Relaxed surfaces of FeB (Cmcm)

Miller indices refer to the conventional cell with roughly a = 2.9 Å, b = 7.6 Å, c = 2.9 Å. A slab's termination, or an adsorbate's site, needn't be the most stable one. Unless it was free, the lattice is the bulk crystal's, which may come from another functional.

A (111) slab with CO added as an adsorbate (B16CFe16O, net moment 23.4 μB), relaxed in RPBE with the first 16 atoms held:
34
Lattice="3.0212 4.0236 0 -5.1207 4.0236 0 0 0 20.885" pbc="T T F"
B -4.06 3.766 5.884
B 0.011 3.766 5.884
Fe 1.007 1.841 6.105
Fe -0.042 5.865 6.105
B -1.004 2.39 6.309
B -2.054 6.414 6.309
Fe -2.048 4.227 6.443
Fe 2.023 4.227 6.443
B -0.073 1.592 7.802
B -1.122 5.616 7.802
Fe -4.118 3.725 8.022
Fe -0.047 3.725 8.022
Fe -2.065 2.118 8.406
Fe -3.115 6.141 8.406
B -2.069 4.261 8.53
B 2.002 4.261 8.53
B -2.141 7.482 9.845
B -1.083 3.454 9.852
Fe -0.036 1.577 9.979
Fe -1.094 5.597 9.974
Fe -3.115 4.001 10.373
Fe 0.963 3.975 10.375
B -2.025 2.097 10.585
B -3.086 6.129 10.592
Fe -1.121 3.517 11.94
Fe -2.128 7.497 11.921
B -2.145 5.341 12.035
B -1.061 1.313 12.096
Fe -0.067 5.872 12.272
Fe 0.964 1.85 12.401
B -3.148 3.955 12.506
B 0.914 3.96 12.482
C 0.909 1.882 14.182
O 0.888 1.901 15.34
